Relaxed structures: Pnma LaGaO3(100) on Pnma LaRhO3(001)

1 cell of LaGaO3(100) on 1 of LaRhO3(001), with [001] along [100]; the film is strained by +3.8% and +1.4% in the plane and −1.8% along its normal. The learned potential PET-MAD placed the film on the substrate, for up to three pairs of terminations. DFT then relaxed up to 6 Å on each side of the interface, with the rest of the substrate held and the rest of the film rigid, and the same atoms of each slab alone.

The interface (14 Ga, 30 La, 90 O and 16 Rh atoms), relaxed in r2SCAN+rVV10:
150
Lattice="5.7208 0 0 0 7.8813 0 0 0 53.76" pbc="T T F"
O 0.982 4.111 6.846
O 0.984 7.739 6.844
O 2.727 1.978 7.361
La 5.539 5.925 7.646
La 0.284 1.984 7.663
Rh 2.677 0.033 7.861
Rh 2.677 3.927 7.864
O 3.069 5.92 8.062
O 4.553 0.377 8.815
O 4.543 3.576 8.818
O 1.75 0.349 9.577
O 1.717 3.548 9.552
O 0.168 5.913 9.941
La 3.262 1.971 10.414
Rh 5.713 0.002 10.492
Rh 5.709 3.942 10.492
La 2.562 5.909 10.539
O 5.594 1.973 11.056
O 3.999 4.339 11.586
O 4.007 7.477 11.589
O 1.146 4.331 12.185
O 1.146 7.491 12.185
O 2.73 1.97 12.725
La 5.374 5.911 13.179
Rh 2.86 0 13.262
La 0.347 1.97 13.345
Rh 2.86 3.941 13.262
O 2.991 5.911 13.799
O 4.575 0.39 14.34
O 4.575 3.55 14.34
O 1.715 0.39 14.941
O 1.715 3.55 14.941
O 0.131 5.911 15.482
La 3.208 1.97 15.936
Rh 0 0 16.019
Rh 0 3.941 16.019
La 2.513 5.911 16.102
O 5.59 1.97 16.556
O 4.006 4.331 17.097
O 4.006 7.491 17.097
O 1.146 4.331 17.698
O 1.146 7.491 17.698
O 2.73 1.97 18.239
La 5.374 5.911 18.693
Rh 2.86 0 18.776
Rh 2.86 3.941 18.776
La 0.347 1.97 18.859
O 2.991 5.911 19.313
O 4.575 0.39 19.854
O 4.575 3.55 19.854
O 1.715 0.39 20.455
O 1.715 3.55 20.455
O 0.131 5.911 20.996
La 3.208 1.97 21.45
Rh 0 0 21.533
Rh 0 3.941 21.533
La 2.513 5.911 21.615
O 5.59 1.97 22.07
O 4.006 4.331 22.61
O 4.006 7.491 22.61
O 1.141 4.328 23.213
O 1.141 7.495 23.213
O 2.719 1.971 23.749
La 5.377 5.912 24.203
Rh 2.856 0.003 24.285
Rh 2.856 3.939 24.285
La 0.336 1.972 24.377
O 3 5.912 24.819
O 4.551 0.4 25.376
O 4.551 3.544 25.376
O 1.719 0.394 25.962
O 1.719 3.55 25.962
O 0.173 5.913 26.518
La 3.188 1.972 26.995
Rh 0.003 3.949 27.028
Rh 0.003 7.877 27.028
La 2.574 5.913 27.126
O 5.607 1.972 27.559
O 4.047 4.286 28.19
O 4.047 7.541 28.19
O 1.223 4.253 28.657
O 1.223 7.574 28.657
O 2.857 1.973 29.428
La 5.49 5.914 29.709
Ga 2.881 0.015 29.771
Ga 2.881 3.931 29.77
La 0.227 1.973 29.862
O 2.914 5.914 30.102
O 4.532 0.15 30.906
O 4.532 3.796 30.906
O 1.668 0.319 31.302
O 1.668 3.628 31.3
O 0.267 5.914 32.311
Ga 0.032 0.039 32.462
La 3.013 1.974 32.526
Ga 0.032 3.908 32.461
La 2.764 5.914 32.484
O 5.46 1.973 32.695
O 4.152 4.248 33.641
O 4.152 7.58 33.641
O 1.303 0.145 33.974
O 1.305 3.802 33.972
O 3.311 1.973 35.108
La 0.039 5.914 35.065
Ga 2.905 0.004 35.155
La 0.05 1.974 35.246
Ga 2.904 3.944 35.155
O 2.498 5.914 35.202
O 4.5 4.223 36.348
O 4.505 7.606 36.348
O 1.645 0.282 36.661
O 1.641 3.664 36.658
O 5.358 1.973 37.806
La 2.91 5.914 37.762
Ga 0.044 0.003 37.852
La 2.9 1.974 37.943
Ga 0.044 3.944 37.853
O 0.451 5.914 37.898
O 4.168 4.223 39.046
O 4.166 7.605 39.045
O 1.303 0.281 39.358
O 1.308 3.666 39.355
Ga 2.905 0.004 40.55
O 3.311 1.973 40.503
Ga 2.904 3.944 40.549
La 0.039 5.914 40.459
La 0.05 1.974 40.641
O 2.498 5.914 40.597
O 4.5 4.223 41.743
O 4.505 7.606 41.743
O 1.615 0.293 42.068
O 1.611 3.651 42.066
La 2.89 5.914 43.106
O 5.393 1.974 43.304
Ga 0.048 3.957 43.277
O 0.45 5.912 43.281
Ga 0.05 7.873 43.277
La 2.828 1.973 43.402
O 4.134 4.249 44.318
O 4.137 7.574 44.317
O 1.312 0.247 44.904
O 1.317 3.7 44.911
O 3.17 1.966 45.817
Ga 3.065 4.044 45.886
La 5.71 5.917 45.899
Ga 3.068 7.787 45.885
O 2.458 5.916 46.015
La 5.537 1.975 46.064
O 4.653 4.047 46.917
O 4.661 7.78 46.917

The strained slab of Pnma LaGaO3(100) alone (14 Ga, 14 La and 42 O atoms), relaxed in r2SCAN+rVV10:
70
Lattice="5.7208 0 0 0 7.8813 0 0 0 32" pbc="T T F"
O 1.143 0.111 6.952
O 1.143 3.838 6.952
La 0.239 5.916 7.785
O 3.319 1.975 7.861
Ga 2.73 0.093 7.973
La 0.071 1.974 7.956
Ga 2.73 3.856 7.973
O 2.631 5.915 8.023
O 4.486 4.186 8.925
O 4.487 7.646 8.925
O 1.671 0.293 9.553
O 1.671 3.656 9.552
O 0.396 5.916 10.544
La 2.956 5.915 10.456
Ga 0.031 0.014 10.583
O 5.355 1.975 10.556
Ga 0.031 3.936 10.583
La 2.919 1.975 10.741
O 4.167 4.227 11.755
O 4.167 7.604 11.755
O 1.269 0.267 12.144
O 1.27 3.683 12.143
O 3.305 1.975 13.245
La 0.032 5.916 13.201
Ga 2.899 0.005 13.292
Ga 2.897 3.945 13.291
O 2.491 5.916 13.339
La 0.043 1.975 13.383
O 4.494 4.224 14.485
O 4.498 7.608 14.485
O 1.638 0.284 14.798
O 1.634 3.666 14.794
O 5.352 1.975 15.943
La 2.903 5.915 15.898
Ga 0.037 0.005 15.988
Ga 0.038 3.946 15.989
O 0.444 5.915 16.035
La 2.894 1.976 16.08
O 4.162 4.225 17.182
O 4.159 7.607 17.181
O 1.297 0.282 17.495
O 1.302 3.667 17.492
O 3.305 1.975 18.639
La 0.032 5.916 18.595
Ga 2.899 0.005 18.686
Ga 2.897 3.945 18.686
O 2.491 5.916 18.733
La 0.043 1.975 18.777
O 4.494 4.224 19.879
O 4.498 7.608 19.879
O 1.609 0.294 20.204
O 1.605 3.653 20.203
La 2.884 5.916 21.243
O 5.387 1.976 21.44
Ga 0.041 3.959 21.413
O 0.444 5.914 21.417
Ga 0.043 7.875 21.413
La 2.821 1.974 21.538
O 4.128 4.25 22.454
O 4.13 7.576 22.454
O 1.306 0.249 23.041
O 1.311 3.701 23.047
O 3.164 1.968 23.954
Ga 3.058 4.046 24.022
La 5.704 5.918 24.036
Ga 3.062 7.789 24.021
La 5.53 1.977 24.2
O 2.451 5.918 24.151
O 4.646 4.048 25.054
O 4.654 7.782 25.053

The interface (14 Ga, 30 La, 90 O and 16 Rh atoms), relaxed in r2SCAN+rVV10:
150
Lattice="5.7208 0 0 0 7.8813 0 0 0 53.76" pbc="T T F"
O 0.982 4.111 6.781
O 0.984 7.739 6.779
O 2.727 1.978 7.296
La 0.284 1.984 7.597
La 5.539 5.925 7.581
Rh 2.677 0.033 7.796
Rh 2.677 3.927 7.799
O 3.069 5.92 7.997
O 4.553 0.377 8.749
O 4.543 3.576 8.753
O 1.75 0.349 9.512
O 1.717 3.548 9.487
O 0.168 5.913 9.876
La 3.262 1.971 10.349
Rh 5.713 0.002 10.427
Rh 5.709 3.942 10.427
La 2.562 5.909 10.473
O 5.594 1.973 10.991
O 3.999 4.339 11.521
O 4.007 7.477 11.524
O 1.146 4.331 12.119
O 1.146 7.491 12.119
O 2.73 1.97 12.66
La 5.374 5.911 13.114
Rh 2.86 0 13.197
Rh 2.86 3.941 13.197
La 0.347 1.97 13.28
O 2.991 5.911 13.734
O 4.575 0.39 14.275
O 4.575 3.55 14.275
O 1.715 0.39 14.876
O 1.715 3.55 14.876
O 0.131 5.911 15.417
La 3.208 1.97 15.871
Rh 0 0 15.954
Rh 0 3.941 15.954
La 2.513 5.911 16.037
O 5.59 1.97 16.491
O 4.006 4.331 17.031
O 4.006 7.491 17.031
O 1.146 4.331 17.633
O 1.146 7.491 17.633
O 2.73 1.97 18.174
La 5.374 5.911 18.628
Rh 2.86 0 18.711
Rh 2.86 3.941 18.711
La 0.347 1.97 18.793
O 2.991 5.911 19.247
O 4.575 0.39 19.788
O 4.575 3.55 19.788
O 1.715 0.39 20.39
O 1.715 3.55 20.39
O 0.131 5.911 20.931
La 3.208 1.97 21.385
Rh 0 0 21.467
Rh 0 3.941 21.467
La 2.513 5.911 21.55
O 5.59 1.97 22.004
O 4.006 4.331 22.545
O 4.006 7.491 22.545
O 1.135 4.325 23.152
O 1.135 7.499 23.152
O 2.709 1.972 23.678
La 5.38 5.913 24.137
Rh 2.854 0.007 24.218
Rh 2.853 3.937 24.219
La 0.327 1.973 24.314
O 3.008 5.913 24.757
O 4.529 0.415 25.332
O 4.53 3.533 25.332
O 1.73 0.408 25.893
O 1.73 3.541 25.895
O 0.22 5.916 26.448
La 3.189 1.974 26.956
Rh 0.023 3.952 26.956
Rh 0.023 7.88 26.956
La 2.63 5.916 27.064
O 5.62 1.975 27.489
O 4.119 4.321 28.202
O 4.12 7.512 28.202
O 1.268 4.223 28.538
O 1.269 7.61 28.536
O 3.133 1.977 29.452
Ga 2.879 3.963 29.718
La 5.613 5.918 29.68
Ga 2.878 7.872 29.718
La 0.085 1.979 29.811
O 2.764 5.918 30.047
O 4.427 3.982 31.027
O 4.424 7.854 31.027
O 1.548 0.408 31.084
O 1.55 3.546 31.086
O 0.462 5.918 32.284
Ga 0.13 0.006 32.42
La 2.969 1.977 32.386
Ga 0.131 3.949 32.42
La 2.955 5.918 32.471
O 5.461 1.978 32.581
O 1.66 0.258 33.678
O 1.659 3.696 33.679
O 4.493 4.275 33.847
O 4.493 7.561 33.846
La 0.1 1.977 35.027
Ga 2.956 0.007 35.117
Ga 2.954 3.948 35.118
O 2.549 5.918 35.071
O 3.362 1.978 35.165
La 0.089 5.918 35.209
O 1.359 0.286 36.311
O 1.355 3.67 36.311
O 4.215 4.227 36.624
O 4.219 7.609 36.62
La 2.95 1.977 37.724
Ga 0.094 0.007 37.815
Ga 0.095 3.948 37.814
O 0.501 5.918 37.769
O 5.409 1.977 37.861
La 2.959 5.919 37.906
O 1.691 0.287 39.008
O 1.694 3.668 39.007
O 4.556 4.225 39.321
O 4.551 7.61 39.318
La 0.1 1.977 40.421
Ga 2.956 0.007 40.512
Ga 2.954 3.948 40.512
O 2.549 5.918 40.465
O 3.362 1.978 40.559
La 0.089 5.918 40.603
O 1.359 0.286 41.705
O 1.355 3.67 41.705
O 4.288 7.578 41.903
O 4.22 4.303 42.072
Ga 0.029 0.05 43.205
La 2.897 1.858 43.193
Ga 0.135 3.951 43.15
O 5.33 2.093 43.256
O 0.435 5.889 43.287
La 2.976 5.934 43.358
O 1.733 3.717 44.314
O 4.244 7.689 44.392
O 1.34 0.379 44.519
O 4.444 4.232 45.197
La 0.131 2.051 45.867
Ga 2.784 3.788 45.944
O 3.199 1.888 45.964
La 0.313 6.002 45.976
O 2.609 6.277 46.049
Ga 3.458 0.03 46.086
O 1.25 3.886 46.935
O 5.11 0.022 46.977

The strained slab of Pnma LaGaO3(100) alone (14 Ga, 14 La and 42 O atoms), relaxed in r2SCAN+rVV10:
70
Lattice="5.7208 0 0 0 7.8813 0 0 0 32" pbc="T T F"
O 0.865 0.005 6.864
O 4.66 4.001 6.914
O 3.271 1.688 7.813
La 5.621 1.881 7.849
Ga 2.507 7.869 7.771
Ga 3.123 4.059 7.909
La 0.074 5.839 7.919
O 2.715 5.986 7.873
O 1.427 3.692 8.666
O 4.609 7.546 9.198
O 1.718 0.177 9.461
O 4.156 4.157 9.543
La 2.962 1.942 10.509
O 5.487 2.007 10.526
O 0.549 5.814 10.569
La 2.994 6.019 10.612
Ga 0.156 7.842 10.588
Ga 0.07 3.945 10.654
O 1.723 3.614 11.723
O 1.556 0.32 11.938
O 4.447 7.625 11.983
O 4.606 4.206 12.176
La 0.104 1.98 13.205
O 2.553 5.92 13.249
Ga 2.96 0.009 13.295
O 3.366 1.98 13.342
Ga 2.958 3.951 13.296
La 0.093 5.921 13.386
O 1.364 0.288 14.488
O 1.359 3.672 14.488
O 4.219 4.229 14.802
O 4.223 7.611 14.798
La 2.954 1.98 15.902
O 0.505 5.921 15.947
Ga 0.098 0.01 15.993
O 5.413 1.98 16.038
Ga 0.099 3.95 15.992
La 2.964 5.921 16.083
O 1.695 0.289 17.186
O 1.698 3.671 17.185
O 4.56 4.228 17.498
O 4.555 7.613 17.495
La 0.104 1.98 18.599
O 2.553 5.92 18.643
Ga 2.96 0.009 18.689
O 3.366 1.98 18.737
Ga 2.958 3.951 18.69
La 0.093 5.921 18.781
O 1.364 0.288 19.883
O 1.359 3.672 19.883
O 4.293 7.58 20.081
O 4.224 4.306 20.25
Ga 0.139 3.953 21.328
Ga 0.034 0.052 21.382
La 2.901 1.861 21.371
O 5.334 2.095 21.433
O 0.439 5.892 21.465
La 2.98 5.936 21.536
O 1.737 3.72 22.492
O 4.248 7.691 22.569
O 1.344 0.382 22.697
O 4.448 4.234 23.375
La 0.135 2.054 24.045
O 3.203 1.891 24.142
Ga 2.788 3.791 24.122
La 0.318 6.005 24.154
O 2.613 6.28 24.226
Ga 3.463 0.033 24.264
O 1.254 3.888 25.112
O 5.114 0.025 25.154
